Relaxed structures from a DFT study of these cases:
- the reaction O-H* + Ru(EtCp)2 → O-Ru(EtCp)* + EtCpH (Ru(EtCp)2 = bis(ethylcyclopentadienyl)ruthenium) at a full inhibitor layer of (dimethylamino)trimethylsilane (bound by SiMe3(NMe2) + H* → SiC3H9* + C2H7N; 2.7 per nm²), less one molecule per cell, on amorphous Al2O3 with 7.2 OH per nm²
- bis(ethylcyclopentadienyl)ruthenium adsorbed on a full inhibitor layer of (dimethylamino)trimethylsilane (bound by SiMe3(NMe2) + H* → SiC3H9* + C2H7N; 2.7 per nm²), less one molecule per cell, on amorphous Al2O3 with 7.2 OH per nm²
- the reaction O-[C3H9Si]* + Ru(EtCp)2 → O-Ru(EtCp)* + [C3H9Si]EtCp (Ru(EtCp)2 = bis(ethylcyclopentadienyl)ruthenium) at a full inhibitor layer of (dimethylamino)trimethylsilane (bound by SiMe3(NMe2) + H* → SiC3H9* + C2H7N; 2.7 per nm²), less one molecule per cell, on amorphous Al2O3 with 7.2 OH per nm²
- the reaction O-H* + Ru(EtCp)2 → O-Ru(EtCp)* + EtCpH (Ru(EtCp)2 = bis(ethylcyclopentadienyl)ruthenium) at a full inhibitor layer of (dimethylamino)trimethylsilane (bound by SiMe3(NMe2) + H* → SiC3H9* + C2H7N; 2.7 per nm²) on amorphous Al2O3 with 7.2 OH per nm²
- bis(ethylcyclopentadienyl)ruthenium adsorbed on a full inhibitor layer of (dimethylamino)trimethylsilane (bound by SiMe3(NMe2) + H* → SiC3H9* + C2H7N; 2.7 per nm²) on amorphous Al2O3 with 7.2 OH per nm²
- the reaction O-[C3H9Si]* + Ru(EtCp)2 → O-Ru(EtCp)* + [C3H9Si]EtCp (Ru(EtCp)2 = bis(ethylcyclopentadienyl)ruthenium) at a full inhibitor layer of (dimethylamino)trimethylsilane (bound by SiMe3(NMe2) + H* → SiC3H9* + C2H7N; 2.7 per nm²) on amorphous Al2O3 with 7.2 OH per nm²

They can include metastable forms and reference structures, such as a clean host or a free molecule. Learned potentials proposed many of the starting structures, and made any amorphous part.

A slab (Al36C23H56O61RuSi3), relaxed in r2SCAN+rVV10 with the first 52 atoms held:
180
Lattice="10.3634 0 0 -0.0736 10.699 0 0 0 32.5" pbc="T T F"
H 0.559 4.656 6
H 9.607 0.713 6.199
H 5.632 10.403 6.731
O 0.467 5.129 6.829
O 9.748 10.666 6.761
H 9.216 6.821 7.071
O 5.081 10.394 7.52
H 5.85 3.325 7.611
H 1.074 0.032 7.696
O 8.667 6.339 7.703
O 9.895 2.857 7.856
O 7.309 9.059 7.923
O 7.394 1.112 8.008
O 5.21 2.731 8.013
O 2.407 3.369 8.13
Al 9.449 4.684 8.081
Al 1.776 5.05 8.104
O 2.843 6.349 8.106
Al 8.641 10.293 8.097
O 1.708 0.529 8.281
Al 1.059 2.227 8.485
Al 5.694 1.061 8.626
O 7.882 4.029 8.639
O 9.609 8.793 8.656
Al 8.473 2.212 8.85
Al 5.698 9.097 8.78
Al 8.071 7.672 8.858
O 3.776 9.044 9.201
Al 3.864 3.176 9.336
O 0.419 4.942 9.326
O 9.387 0.712 9.424
Al 3.141 7.388 9.432
O 4.031 1.361 9.509
O 6.329 7.542 9.528
Al 2.936 10.63 9.5
O 5.972 10.427 9.972
Al 6.879 4.149 10.114
O 0.801 2.328 10.245
O 5.134 4.168 10.174
Al 10.305 8.272 10.16
O 1.593 7.613 10.329
O 9.011 7.104 10.36
O 7.605 2.534 10.503
O 2.728 4.054 10.619
Al 0.226 0.58 10.739
O 4.096 6.629 10.674
Al 0.954 4.024 10.781
O 1.936 10.629 10.955
O 7.274 5.504 11.122
Al 5.875 6.843 11.183
O 9.971 9.604 11.252
Al 4.009 4.947 11.604
Al 5.877 10.121 11.641
Al 8.89 5.924 11.7
O 10.068 4.553 11.956
Al 8.005 1.813 12.091
Al 2.001 7.283 12.086
O 9.727 1.309 12.211
O 6.369 8.452 12.186
O 4.381 10.541 12.506
O 6.873 0.547 12.588
O 2.474 5.65 12.565
O 5.24 5.966 12.61
O 0.296 7.455 12.684
Al 2.546 10.395 12.697
O 4.485 3.6 12.81
Al 10.096 9.152 12.901
O 2.759 8.53 13.083
O 7.594 3.114 13.167
O 2.292 1.444 13.303
O 8.636 5.951 13.501
O 0.892 10.237 13.533
Al 0.373 1.223 13.731
Al 3.498 2.552 13.798
Al 6.008 3.339 13.806
Al 9.713 4.359 13.829
Al 7.078 8.52 13.86
Al 5.356 0.234 14.041
O 8.825 8.634 13.965
Al 2.264 5.397 14.302
Al 5.149 6.151 14.311
O 0.209 2.889 14.38
Al 9.972 7.063 14.448
O 5.047 1.911 14.5
O 0.562 5.529 14.548
O 2.576 3.714 14.811
O 6.507 7.152 14.777
O 6.603 9.978 14.793
H 1.615 3.343 14.853
O 6.041 4.727 14.92
O 3.514 6.543 14.859
O 3.846 10.016 14.918
O 9.438 0.833 14.972
Al 2.862 8.326 14.961
Al 7.652 5.646 15.084
O 1.013 8.038 15.209
O 8.64 4.179 15.322
Al 8.016 10.665 15.687
Al 9.199 2.524 15.754
O 8.867 6.778 15.93
H 3.804 10.223 15.864
O 7.553 1.632 16.185
H 0.937 8.11 16.171
H 8.563 7.611 16.337
O 3.032 8.398 16.716
H 6.864 1.947 16.774
O 8.411 9.522 16.917
H 5.233 3.786 17.028
H 0.696 5.545 17.237
O 9.981 2.613 17.288
H 6.157 7.607 17.267
H 3.881 2.701 17.378
H 5.391 10.366 17.52
H 5.057 6.25 17.603
H 1.152 9.695 17.603
H 0.541 0.629 17.736
H 5.497 2.198 17.804
C 4.839 3.071 17.751
H 8.154 5.29 17.819
H 1.918 4.465 17.92
C 5.388 7.235 17.949
H 3.862 0.198 18.095
C 0.968 4.967 18.126
Si 3.941 8.422 18.061
C 4.592 10.17 18.247
C 0.503 10.34 18.201
Si 9.138 9.666 18.396
Si 9.989 3.714 18.485
H 7.529 3.797 18.546
C 8.315 4.555 18.608
H 9.75 7.254 18.574
H 5.849 7.093 18.932
H 8.122 1.102 19.042
H 1.122 5.663 18.954
C 4.697 3.668 19.15
H 3.863 4.377 19.164
C 9.186 7.972 19.174
H 5 10.377 19.238
H 0.985 10.453 19.178
H 8.177 7.572 19.298
H 5.592 4.236 19.413
C 8.208 0.106 19.483
H 8.196 5.069 19.566
H 2.822 6.855 19.608
C 2.938 7.941 19.564
H 1.941 8.384 19.562
H 7.128 10.415 19.645
H 2.317 2.099 19.846
H 0.234 1.857 20.052
C 4.468 2.599 20.166
C 10.258 2.888 20.155
H 9.653 8.014 20.162
C 3.236 1.904 20.375
H 8.68 0.224 20.462
H 3.446 8.257 20.48
H 9.32 2.859 20.715
H 0.629 3.418 20.767
C 5.439 2.015 21.042
H 6.477 2.306 21.116
H 4.621 6.117 21.125
C 3.435 0.918 21.387
H 7.03 6.429 21.585
H 6.645 4.702 21.674
H 2.688 0.238 21.769
C 4.801 0.986 21.801
H 2.153 5.264 21.827
C 6.47 5.673 22.14
Ru 3.832 2.91 22.209
C 4.982 6 22.151
H 5.268 0.368 22.553
C 2.738 4.752 22.58
H 4.828 6.973 22.636
C 4.128 4.981 22.838
H 6.881 5.638 23.151
H 1.259 3.355 23.522
C 2.265 3.745 23.476
C 4.506 4.102 23.906
C 3.361 3.345 24.299
H 5.492 4.022 24.337
H 3.332 2.599 25.078

A slab (Al36C23H56O61RuSi3), relaxed in r2SCAN+rVV10 with the first 52 atoms held:
180
Lattice="10.3634 0 0 -0.0736 10.699 0 0 0 32.5" pbc="T T F"
H 0.559 4.656 6
H 9.607 0.713 6.199
H 5.632 10.403 6.731
O 0.467 5.129 6.829
O 9.748 10.666 6.761
H 9.216 6.821 7.071
O 5.081 10.394 7.52
H 5.85 3.325 7.611
H 1.074 0.032 7.696
O 8.667 6.339 7.703
O 9.895 2.857 7.856
O 7.309 9.059 7.923
O 7.394 1.112 8.008
O 5.21 2.731 8.013
O 2.407 3.369 8.13
Al 9.449 4.684 8.081
Al 1.776 5.05 8.104
O 2.843 6.349 8.106
Al 8.641 10.293 8.097
O 1.708 0.529 8.281
Al 1.059 2.227 8.485
Al 5.694 1.061 8.626
O 7.882 4.029 8.639
O 9.609 8.793 8.656
Al 8.473 2.212 8.85
Al 5.698 9.097 8.78
Al 8.071 7.672 8.858
O 3.776 9.044 9.201
Al 3.864 3.176 9.336
O 0.419 4.942 9.326
O 9.387 0.712 9.424
Al 3.141 7.388 9.432
O 4.031 1.361 9.509
O 6.329 7.542 9.528
Al 2.936 10.63 9.5
O 5.972 10.427 9.972
Al 6.879 4.149 10.114
O 0.801 2.328 10.245
O 5.134 4.168 10.174
Al 10.305 8.272 10.16
O 1.593 7.613 10.329
O 9.011 7.104 10.36
O 7.605 2.534 10.503
O 2.728 4.054 10.619
Al 0.226 0.58 10.739
O 4.096 6.629 10.674
Al 0.954 4.024 10.781
O 1.936 10.629 10.955
O 7.274 5.504 11.122
Al 5.875 6.843 11.183
O 9.971 9.604 11.252
Al 4.009 4.947 11.604
Al 5.876 10.12 11.64
Al 8.889 5.925 11.699
O 10.067 4.555 11.954
Al 8.001 1.813 12.093
Al 2.001 7.283 12.085
O 9.723 1.309 12.208
O 6.369 8.454 12.187
O 4.381 10.545 12.503
O 6.872 0.545 12.591
O 2.473 5.65 12.564
O 5.241 5.966 12.611
O 0.296 7.456 12.683
Al 2.547 10.399 12.699
O 4.483 3.603 12.816
Al 10.098 9.154 12.901
O 2.758 8.533 13.078
O 7.587 3.112 13.171
O 2.292 1.447 13.301
O 8.636 5.951 13.501
O 0.89 10.242 13.536
Al 0.369 1.227 13.727
Al 3.496 2.553 13.803
Al 6.005 3.342 13.816
Al 9.715 4.362 13.827
Al 7.08 8.525 13.86
Al 5.36 0.238 14.038
O 8.827 8.636 13.964
Al 2.265 5.398 14.302
Al 5.15 6.15 14.312
O 0.209 2.892 14.37
Al 9.973 7.064 14.445
O 5.046 1.912 14.505
O 0.564 5.53 14.546
O 2.577 3.715 14.817
O 6.51 7.154 14.772
O 6.606 9.982 14.802
H 1.618 3.346 14.862
O 6.039 4.729 14.932
O 3.515 6.545 14.854
O 3.843 10.023 14.905
O 9.419 0.845 14.962
Al 2.865 8.328 14.954
Al 7.652 5.648 15.087
O 1.018 8.037 15.208
O 8.639 4.179 15.319
Al 8.018 10.668 15.701
Al 9.208 2.53 15.753
H 3.797 10.235 15.85
O 8.87 6.783 15.925
O 7.563 1.628 16.24
H 0.944 8.102 16.171
H 8.568 7.615 16.335
O 3.046 8.403 16.707
H 6.925 1.897 16.905
O 8.433 9.524 16.924
H 0.786 5.557 17.191
H 6.195 7.675 17.198
O 10.05 2.634 17.252
H 5.47 10.371 17.408
H 1.194 9.72 17.53
H 5.294 3.976 17.623
H 5.138 6.304 17.603
H 0.568 0.649 17.678
H 3.963 2.837 17.813
H 8.361 5.448 17.836
H 2.005 4.495 17.911
C 5.454 7.305 17.91
H 3.962 0.269 17.987
Si 3.992 8.471 18.024
C 1.047 4.991 18.091
C 4.67 10.217 18.142
C 0.553 10.36 18.142
H 7.603 3.91 18.267
C 4.655 3.483 18.36
Si 10.065 3.74 18.447
Si 9.204 9.663 18.382
C 8.401 4.609 18.529
H 9.868 7.265 18.533
H 6.075 1.934 18.841
H 4.063 4.25 18.865
H 1.183 5.701 18.91
H 5.945 7.206 18.883
H 8.234 1.094 19.124
C 9.304 7.968 19.149
H 5.091 10.415 19.129
H 1.057 10.478 19.107
H 8.309 7.543 19.304
C 5.477 2.694 19.367
C 8.3 0.077 19.519
H 8.185 4.991 19.529
H 2.588 2.025 19.564
C 3.027 8.034 19.562
H 2.017 8.446 19.55
H 2.947 6.949 19.653
H 7.214 10.397 19.675
H 6.2 3.349 19.859
H 0.264 1.847 19.958
C 0 2.896 20.099
H 9.799 8.02 20.123
C 3.262 1.707 20.344
C 4.664 1.991 20.404
H 8.783 0.144 20.498
H 3.531 8.407 20.458
H 5.091 5.601 20.577
H 9.465 2.923 20.722
H 0.812 3.36 20.663
H 2.351 5.295 21.194
H 7.382 5.988 21.433
C 2.905 0.931 21.488
C 5.169 1.38 21.599
H 1.915 0.571 21.727
C 5.24 5.753 21.651
H 5.065 6.823 21.825
H 6.198 1.404 21.928
H 6.879 4.351 21.886
C 6.674 5.414 22.034
Ru 3.674 2.868 22.138
C 2.818 4.866 22.068
C 4.087 0.725 22.265
C 4.208 4.974 22.406
H 1.107 3.864 23.113
C 2.157 4.114 23.088
H 6.87 5.649 23.081
H 4.148 0.178 23.193
C 4.392 4.274 23.643
C 3.133 3.746 24.061
H 5.327 4.161 24.17
H 2.953 3.169 24.955

A slab (Al36C23H56O61RuSi3), relaxed in r2SCAN+rVV10 with the first 52 atoms held:
180
Lattice="10.3634 0 0 -0.0736 10.699 0 0 0 32.5" pbc="T T F"
H 0.559 4.656 6
H 9.607 0.713 6.199
H 5.632 10.403 6.731
O 0.467 5.129 6.829
O 9.748 10.666 6.761
H 9.216 6.821 7.071
O 5.081 10.394 7.52
H 5.85 3.325 7.611
H 1.074 0.032 7.696
O 8.667 6.339 7.703
O 9.895 2.857 7.856
O 7.309 9.059 7.923
O 7.394 1.112 8.008
O 5.21 2.731 8.013
O 2.407 3.369 8.13
Al 9.449 4.684 8.081
Al 1.776 5.05 8.104
O 2.843 6.349 8.106
Al 8.641 10.293 8.097
O 1.708 0.529 8.281
Al 1.059 2.227 8.485
Al 5.694 1.061 8.626
O 7.882 4.029 8.639
O 9.609 8.793 8.656
Al 8.473 2.212 8.85
Al 5.698 9.097 8.78
Al 8.071 7.672 8.858
O 3.776 9.044 9.201
Al 3.864 3.176 9.336
O 0.419 4.942 9.326
O 9.387 0.712 9.424
Al 3.141 7.388 9.432
O 4.031 1.361 9.509
O 6.329 7.542 9.528
Al 2.936 10.63 9.5
O 5.972 10.427 9.972
Al 6.879 4.149 10.114
O 0.801 2.328 10.245
O 5.134 4.168 10.174
Al 10.305 8.272 10.16
O 1.593 7.613 10.329
O 9.011 7.104 10.36
O 7.605 2.534 10.503
O 2.728 4.054 10.619
Al 0.226 0.58 10.739
O 4.096 6.629 10.674
Al 0.954 4.024 10.781
O 1.936 10.629 10.955
O 7.274 5.504 11.122
Al 5.875 6.843 11.183
O 9.971 9.604 11.252
Al 4.009 4.947 11.604
Al 5.879 10.119 11.64
Al 8.889 5.926 11.7
O 10.063 4.555 11.95
Al 8.004 1.814 12.092
Al 1.998 7.281 12.085
O 9.724 1.305 12.206
O 6.371 8.454 12.193
O 4.383 10.541 12.502
O 6.87 0.549 12.59
O 2.475 5.65 12.565
O 5.24 5.968 12.611
O 0.292 7.453 12.681
Al 2.548 10.394 12.699
O 4.489 3.6 12.81
Al 10.096 9.151 12.901
O 2.758 8.528 13.08
O 7.598 3.115 13.173
O 2.296 1.441 13.302
O 8.629 5.945 13.504
O 0.891 10.236 13.534
Al 0.371 1.222 13.723
Al 3.5 2.55 13.798
Al 6.01 3.343 13.81
Al 9.703 4.355 13.822
Al 7.08 8.526 13.869
Al 5.363 0.239 14.035
O 8.827 8.628 13.969
Al 2.261 5.398 14.302
Al 5.151 6.153 14.312
O 0.209 2.89 14.352
Al 9.968 7.059 14.447
O 5.053 1.913 14.504
O 0.557 5.525 14.532
H 1.617 3.342 14.847
O 2.576 3.712 14.806
O 6.508 7.156 14.783
O 6.61 9.99 14.806
O 6.041 4.73 14.925
O 3.514 6.543 14.86
O 3.844 10.022 14.902
O 9.425 0.84 14.959
Al 2.864 8.326 14.957
Al 7.653 5.642 15.091
O 1.017 8.028 15.209
O 8.642 4.172 15.336
Al 8.025 10.669 15.709
Al 9.234 2.527 15.759
H 3.786 10.242 15.844
O 8.869 6.766 15.938
H 0.939 8.101 16.17
O 7.609 1.626 16.286
H 8.566 7.6 16.345
O 3.043 8.417 16.711
H 6.955 1.917 16.926
O 8.423 9.504 16.919
H 0.787 5.599 17.011
O 10.175 2.618 17.196
H 4.785 3.977 17.225
H 6.211 7.86 17.265
H 2.217 4.629 17.412
H 5.218 10.572 17.501
H 5.218 6.429 17.621
H 1.155 9.642 17.592
H 0.571 0.584 17.729
C 1.277 5.03 17.805
H 4.909 2.333 17.86
C 5.195 3.373 18.038
H 6.285 3.46 17.989
C 5.474 7.441 17.953
H 3.677 0.27 18.14
Si 3.94 8.508 18.059
H 8.443 5.049 18.235
C 0.52 10.295 18.195
C 4.465 10.301 18.253
Si 0.136 3.667 18.391
Si 9.153 9.636 18.398
H 1.523 5.719 18.616
H 9.819 7.243 18.564
H 5.943 7.352 18.939
C 8.899 4.418 19.003
H 8.192 1.092 19.076
C 9.224 7.937 19.163
H 1.003 10.399 19.172
H 4.906 10.519 19.228
H 8.199 3.618 19.251
H 8.231 7.497 19.278
H 1.801 2.164 19.401
H 3.599 3.904 19.387
C 4.691 3.85 19.401
H 1.892 8.129 19.443
C 8.246 0.085 19.497
H 5.051 4.868 19.581
C 2.963 7.961 19.563
H 3.118 6.895 19.749
H 7.152 10.429 19.656
C 0.962 2.745 19.791
H 9.037 5.034 19.896
H 9.68 7.987 20.156
H 0.274 2.043 20.271
H 8.715 0.172 20.481
C 5.114 2.969 20.534
H 3.287 8.502 20.457
H 1.353 3.419 20.559
H 3.402 1.537 20.73
C 4.375 1.86 21.065
H 7.133 3.758 21.105
C 6.347 3.038 21.264
H 6.312 5.984 21.29
H 5.074 7.22 21.512
H 6.762 7.604 21.847
C 6.005 6.821 21.92
H 3.212 5.796 22.035
C 5.14 1.262 22.111
C 6.36 1.993 22.236
Ru 4.686 3.339 22.631
H 4.85 0.405 22.7
H 7.159 1.781 22.929
C 3.543 5.178 22.857
H 1.83 3.761 23.129
C 2.807 4.099 23.435
C 5.828 6.367 23.364
C 4.783 5.313 23.562
H 6.778 5.991 23.754
H 5.566 7.234 23.984
C 3.583 3.561 24.505
C 4.796 4.308 24.583
H 3.295 2.746 25.15
H 5.589 4.161 25.301

A slab (Al36C9H38O61Si3), relaxed in r2SCAN+rVV10 with the first 52 atoms held:
147
Lattice="10.3634 0 0 -0.0736 10.699 0 0 0 27.5" pbc="T T F"
H 0.559 4.656 6
H 9.607 0.713 6.199
H 5.632 10.403 6.731
O 0.467 5.129 6.829
O 9.748 10.666 6.761
H 9.216 6.821 7.071
O 5.081 10.394 7.52
H 5.85 3.325 7.611
H 1.074 0.032 7.696
O 8.667 6.339 7.703
O 9.895 2.857 7.856
O 7.309 9.059 7.923
O 7.394 1.112 8.008
O 5.21 2.731 8.013
O 2.407 3.369 8.13
Al 9.449 4.684 8.081
Al 1.776 5.05 8.104
O 2.843 6.349 8.106
Al 8.641 10.293 8.097
O 1.708 0.529 8.281
Al 1.059 2.227 8.485
Al 5.694 1.061 8.626
O 7.882 4.029 8.639
O 9.609 8.793 8.656
Al 8.473 2.212 8.85
Al 5.698 9.097 8.78
Al 8.071 7.672 8.858
O 3.776 9.044 9.201
Al 3.864 3.176 9.336
O 0.419 4.942 9.326
O 9.387 0.712 9.424
Al 3.141 7.388 9.432
O 4.031 1.361 9.509
O 6.329 7.542 9.528
Al 2.936 10.63 9.5
O 5.972 10.427 9.972
Al 6.879 4.149 10.114
O 0.801 2.328 10.245
O 5.134 4.168 10.174
Al 10.305 8.272 10.16
O 1.593 7.613 10.329
O 9.011 7.104 10.36
O 7.605 2.534 10.503
O 2.728 4.054 10.619
Al 0.226 0.58 10.739
O 4.096 6.629 10.674
Al 0.954 4.024 10.781
O 1.936 10.629 10.955
O 7.274 5.504 11.122
Al 5.875 6.843 11.183
O 9.971 9.604 11.252
Al 4.009 4.947 11.604
Al 5.879 10.118 11.639
Al 8.89 5.925 11.7
O 10.064 4.554 11.952
Al 8.003 1.815 12.093
Al 1.998 7.281 12.085
O 9.723 1.308 12.204
O 6.373 8.454 12.191
O 4.383 10.544 12.496
O 6.87 0.548 12.59
O 2.475 5.65 12.565
O 5.241 5.968 12.613
O 0.292 7.453 12.683
Al 2.549 10.397 12.7
O 4.486 3.603 12.811
Al 10.096 9.152 12.902
O 2.757 8.53 13.079
O 7.593 3.116 13.173
O 2.293 1.446 13.298
O 8.63 5.943 13.504
O 0.89 10.239 13.536
Al 0.369 1.225 13.721
Al 3.497 2.553 13.797
Al 6.007 3.345 13.811
Al 9.706 4.355 13.825
Al 7.078 8.525 13.868
Al 5.364 0.243 14.029
O 8.826 8.629 13.968
Al 2.261 5.4 14.304
Al 5.149 6.152 14.314
O 0.21 2.89 14.36
Al 9.969 7.059 14.448
O 5.05 1.914 14.5
O 0.557 5.526 14.536
H 1.617 3.345 14.85
O 2.576 3.716 14.807
O 6.507 7.154 14.782
O 6.606 9.989 14.803
O 9.415 0.844 14.95
O 6.038 4.729 14.931
O 3.513 6.547 14.86
O 3.835 10.035 14.889
Al 2.866 8.331 14.954
Al 7.653 5.64 15.09
O 1.02 8.028 15.211
O 8.642 4.17 15.336
Al 8.024 10.665 15.703
Al 9.232 2.525 15.762
H 3.768 10.26 15.828
O 8.868 6.765 15.935
H 0.941 8.099 16.173
O 7.601 1.621 16.289
H 8.564 7.597 16.343
O 3.06 8.436 16.705
O 8.433 9.498 16.905
H 7.01 1.886 16.995
H 0.681 5.568 17.045
O 10.141 2.598 17.22
H 6.224 7.9 17.239
H 2.129 4.649 17.501
H 1.182 9.66 17.544
H 5.231 10.625 17.484
H 0.567 0.589 17.693
H 5.254 6.474 17.673
C 1.168 5.029 17.862
C 5.504 7.502 17.956
H 3.688 0.329 18.109
Si 3.958 8.553 18.051
C 0.541 10.299 18.154
C 4.473 10.358 18.23
H 8.293 4.884 18.298
Si 0.069 3.63 18.442
Si 9.189 9.61 18.371
H 9.863 7.218 18.487
H 1.372 5.74 18.666
H 5.989 7.459 18.935
H 8.242 1.05 19.1
C 8.809 4.318 19.079
C 9.279 7.901 19.108
H 1.033 10.412 19.125
H 8.289 7.457 19.232
H 4.908 10.569 19.21
H 8.15 3.511 19.411
C 8.28 0.033 19.497
H 1.884 2.303 19.497
H 1.937 8.249 19.488
C 2.998 8.007 19.56
H 7.184 10.372 19.627
H 3.086 6.927 19.697
C 0.934 2.729 19.832
H 8.954 4.991 19.928
H 9.754 7.934 20.092
H 0.323 1.91 20.218
H 8.74 0.089 20.487
H 3.389 8.483 20.464
H 1.148 3.407 20.663

A slab (Al36C9H38O61Si3), relaxed in r2SCAN+rVV10 with the first 52 atoms held:
147
Lattice="10.3634 0 0 -0.0736 10.699 0 0 0 27.5" pbc="T T F"
H 0.559 4.656 6
H 9.607 0.713 6.199
H 5.632 10.403 6.731
O 0.467 5.129 6.829
O 9.748 10.666 6.761
H 9.216 6.821 7.071
O 5.081 10.394 7.52
H 5.85 3.325 7.611
H 1.074 0.032 7.696
O 8.667 6.339 7.703
O 9.895 2.857 7.856
O 7.309 9.059 7.923
O 7.394 1.112 8.008
O 5.21 2.731 8.013
O 2.407 3.369 8.13
Al 9.449 4.684 8.081
Al 1.776 5.05 8.104
O 2.843 6.349 8.106
Al 8.641 10.293 8.097
O 1.708 0.529 8.281
Al 1.059 2.227 8.485
Al 5.694 1.061 8.626
O 7.882 4.029 8.639
O 9.609 8.793 8.656
Al 8.473 2.212 8.85
Al 5.698 9.097 8.78
Al 8.071 7.672 8.858
O 3.776 9.044 9.201
Al 3.864 3.176 9.336
O 0.419 4.942 9.326
O 9.387 0.712 9.424
Al 3.141 7.388 9.432
O 4.031 1.361 9.509
O 6.329 7.542 9.528
Al 2.936 10.63 9.5
O 5.972 10.427 9.972
Al 6.879 4.149 10.114
O 0.801 2.328 10.245
O 5.134 4.168 10.174
Al 10.305 8.272 10.16
O 1.593 7.613 10.329
O 9.011 7.104 10.36
O 7.605 2.534 10.503
O 2.728 4.054 10.619
Al 0.226 0.58 10.739
O 4.096 6.629 10.674
Al 0.954 4.024 10.781
O 1.936 10.629 10.955
O 7.274 5.504 11.122
Al 5.875 6.843 11.183
O 9.971 9.604 11.252
Al 4.009 4.947 11.604
Al 5.889 10.119 11.639
Al 8.887 5.931 11.695
O 10.051 4.546 11.948
Al 8.012 1.816 12.089
Al 1.995 7.272 12.089
O 9.74 1.323 12.216
O 6.378 8.45 12.186
O 4.391 10.53 12.494
O 6.89 0.547 12.582
O 2.472 5.647 12.566
O 5.24 5.965 12.613
O 0.277 7.444 12.678
Al 2.554 10.391 12.704
O 4.509 3.568 12.769
Al 10.089 9.139 12.898
O 2.742 8.53 13.078
O 7.621 3.118 13.179
O 2.298 1.431 13.317
O 8.616 5.943 13.5
O 0.878 10.223 13.546
Al 0.396 1.205 13.718
Al 3.482 2.591 13.825
Al 6.005 3.334 13.786
Al 9.677 4.372 13.803
Al 7.068 8.515 13.864
Al 5.342 0.242 14.033
O 8.818 8.638 13.974
O 0.29 2.916 14.349
Al 2.268 5.356 14.317
Al 5.132 6.138 14.316
O 5.058 1.913 14.497
O 0.545 5.516 14.518
Al 9.971 7.051 14.452
H 1.238 3.254 14.672
O 2.608 3.733 14.793
O 6.496 7.147 14.78
O 6.598 9.987 14.793
O 9.403 0.92 14.944
O 6.045 4.717 14.916
O 3.504 6.559 14.855
O 3.818 10.032 14.886
Al 2.857 8.317 14.957
Al 7.638 5.638 15.08
O 1.008 8.022 15.217
O 8.646 4.155 15.322
Al 8.028 10.659 15.666
Al 9.15 2.528 15.837
H 3.728 10.283 15.817
O 8.858 6.749 15.932
H 0.933 8.092 16.179
O 7.571 1.592 16.312
H 8.557 7.582 16.341
O 3.04 8.44 16.713
O 8.473 9.506 16.866
H 6.926 1.813 16.985
H 0.693 5.574 17.055
H 6.203 7.887 17.192
O 10.099 2.621 17.254
H 2.12 4.598 17.436
H 5.261 10.62 17.407
H 1.225 9.688 17.532
H 0.591 0.615 17.637
H 5.23 6.487 17.693
C 1.196 5.016 17.849
C 5.499 7.519 17.94
H 3.727 0.373 18.024
Si 3.964 8.585 18.037
C 0.569 10.335 18.118
C 4.5 10.391 18.163
H 8.327 4.95 18.345
Si 9.225 9.63 18.335
Si 0.078 3.653 18.467
H 9.92 7.24 18.463
H 1.464 5.715 18.643
H 6.011 7.5 18.907
H 8.273 1.065 19.075
C 8.84 4.373 19.121
C 9.327 7.924 19.075
H 1.047 10.478 19.091
H 4.94 10.624 19.136
H 8.339 7.477 19.197
C 8.302 0.042 19.459
H 1.875 2.283 19.5
H 8.165 3.582 19.46
C 3.037 8.084 19.581
H 2.002 8.427 19.582
H 7.203 10.381 19.568
H 3.03 6.996 19.678
C 0.943 2.735 19.847
H 9.007 5.046 19.965
H 9.796 7.966 20.063
H 0.316 1.937 20.25
H 8.746 0.082 20.457
H 3.526 8.485 20.472
H 1.187 3.415 20.667
